Relaxed structures: P63/mmc MoTe2(0001) on P63/mmc MoS2(0001)

3 cells of MoTe2(0001) on 4 of MoS2(0001), with [01-10] along [11-20]; the film is strained by +3.4% and +3.4% in the plane and −2.1% along its normal. The learned potential PET-MAD placed the film on the substrate, for up to three pairs of terminations. DFT then relaxed up to 6 Å on each side of the interface, with the rest of the substrate held and the rest of the film rigid, and the same atoms of each slab alone.

The interface (28 Mo, 32 S and 24 Te atoms), relaxed in r2SCAN+rVV10:
84
Lattice="6.3495 0 0 -3.1748 5.4989 0 0 0 64" pbc="T T F"
S 1.586 0.918 7.339
S 4.761 0.918 7.339
S -0.001 3.667 7.339
S 3.174 3.667 7.339
Mo -0.002 1.833 8.895
Mo 3.173 1.833 8.895
Mo -1.59 4.583 8.895
Mo 1.585 4.583 8.895
S 1.585 0.918 10.451
S 4.76 0.918 10.451
S -0.002 3.668 10.451
S 3.173 3.668 10.451
S 0 1.833 13.5
S 3.175 1.833 13.5
S -1.587 4.582 13.5
S 1.587 4.582 13.5
Mo 1.587 0.916 15.056
Mo 4.762 0.916 15.056
Mo 0 3.666 15.056
Mo 3.175 3.666 15.056
S 0 1.833 16.612
S 3.175 1.833 16.612
S -1.587 4.582 16.612
S 1.587 4.582 16.612
S 1.587 0.916 19.702
S 4.762 0.916 19.702
S 0 3.666 19.702
S 3.175 3.666 19.702
Mo 0 1.833 21.257
Mo 3.175 1.833 21.257
Mo -1.587 4.582 21.257
Mo 1.587 4.582 21.257
S 1.587 0.916 22.813
S 4.762 0.916 22.813
S 0 3.666 22.813
S 3.175 3.666 22.813
S -0.001 1.832 25.852
S 3.179 1.832 25.854
S -1.582 4.587 25.852
S 1.593 4.579 25.852
Mo 1.589 0.922 27.407
Mo 4.763 0.911 27.408
Mo 0.003 3.666 27.405
Mo 3.184 3.665 27.406
S -0.007 1.832 28.959
S 3.179 1.833 28.969
S -1.579 4.594 28.957
S 1.597 4.571 28.957
Te 4.309 0.005 32.446
Te 1.156 1.823 32.443
Te -2.041 3.642 32.446
Mo 3.257 1.824 34.206
Mo 0.084 3.656 34.187
Mo -3.091 5.49 34.187
Te 1.136 1.824 35.945
Te -2.03 3.662 35.944
Te 1.145 5.485 35.944
Te 3.258 1.824 39.434
Te 0.083 3.657 39.434
Te -3.092 5.49 39.434
Mo 1.138 1.823 41.194
Mo -2.037 3.656 41.194
Mo 1.138 5.489 41.194
Te 3.256 1.821 42.954
Te 0.081 3.654 42.954
Te -3.094 5.487 42.954
Te 1.147 1.822 46.409
Te -2.028 3.655 46.409
Te 1.147 5.487 46.409
Mo 3.265 1.821 48.169
Mo 0.09 3.654 48.169
Mo -3.085 5.487 48.169
Te 1.147 1.816 49.929
Te -2.027 3.649 49.929
Te 1.148 5.482 49.929
Te 3.269 1.814 53.299
Te 0.094 3.647 53.299
Te -3.08 5.48 53.299
Mo 1.15 1.814 55.054
Mo -2.025 3.647 55.054
Mo 1.15 5.48 55.054
Te 3.268 1.812 56.809
Te 0.094 3.645 56.809
Te -3.081 5.478 56.809

The strained slab of P63/mmc MoTe2(0001) alone (12 Mo and 24 Te atoms), relaxed in r2SCAN+rVV10:
36
Lattice="6.3495 0 0 -3.1748 5.4989 0 0 0 38.4" pbc="T T F"
Te 1.145 1.819 7.051
Te -2.03 3.652 7.051
Te 1.145 5.485 7.051
Mo 3.261 1.819 8.8
Mo 0.086 3.652 8.8
Mo -3.088 5.485 8.8
Te 1.144 1.819 10.55
Te -2.03 3.652 10.55
Te 1.144 5.485 10.55
Te 3.263 1.821 13.95
Te 0.088 3.654 13.95
Te -3.087 5.487 13.95
Mo 1.143 1.819 15.711
Mo -2.032 3.652 15.711
Mo 1.143 5.485 15.711
Te 3.261 1.818 17.47
Te 0.086 3.651 17.47
Te -3.089 5.484 17.47
Te 1.151 1.818 20.926
Te -2.023 3.651 20.926
Te 1.151 5.484 20.926
Mo 3.269 1.817 22.686
Mo 0.095 3.65 22.686
Mo -3.08 5.483 22.686
Te 1.152 1.813 24.446
Te -2.023 3.646 24.446
Te 1.152 5.479 24.446
Te 3.274 1.811 27.816
Te 0.099 3.644 27.816
Te -3.076 5.476 27.816
Mo 1.155 1.811 29.571
Mo -2.02 3.643 29.571
Mo 1.154 5.476 29.571
Te 3.273 1.808 31.325
Te 0.098 3.641 31.325
Te -3.076 5.474 31.325
